Relaxed crystal structures

PuMn2 (Fd-3m), relaxed in PBE:
{"group": "Fd-3m", "origin": 2, "cell": {"a": 7.193}, "sites": [["Pu", "8a", 0.125, 0.125, 0.125], ["Mn", "16d", 0.5, 0.5, 0.5]]}

Nb2Mn3Ga (P63/mmc), relaxed in PBE:
{"group": "P6_3/mmc", "cell": {"a": 4.877, "c": 8.097}, "sites": [["Nb", "4f", "1/3", "2/3", 0.0659], ["Ga", "2a", 0, 0, 0], ["Mn", "6h", 0.8256, 0.6512, 0.25]]}
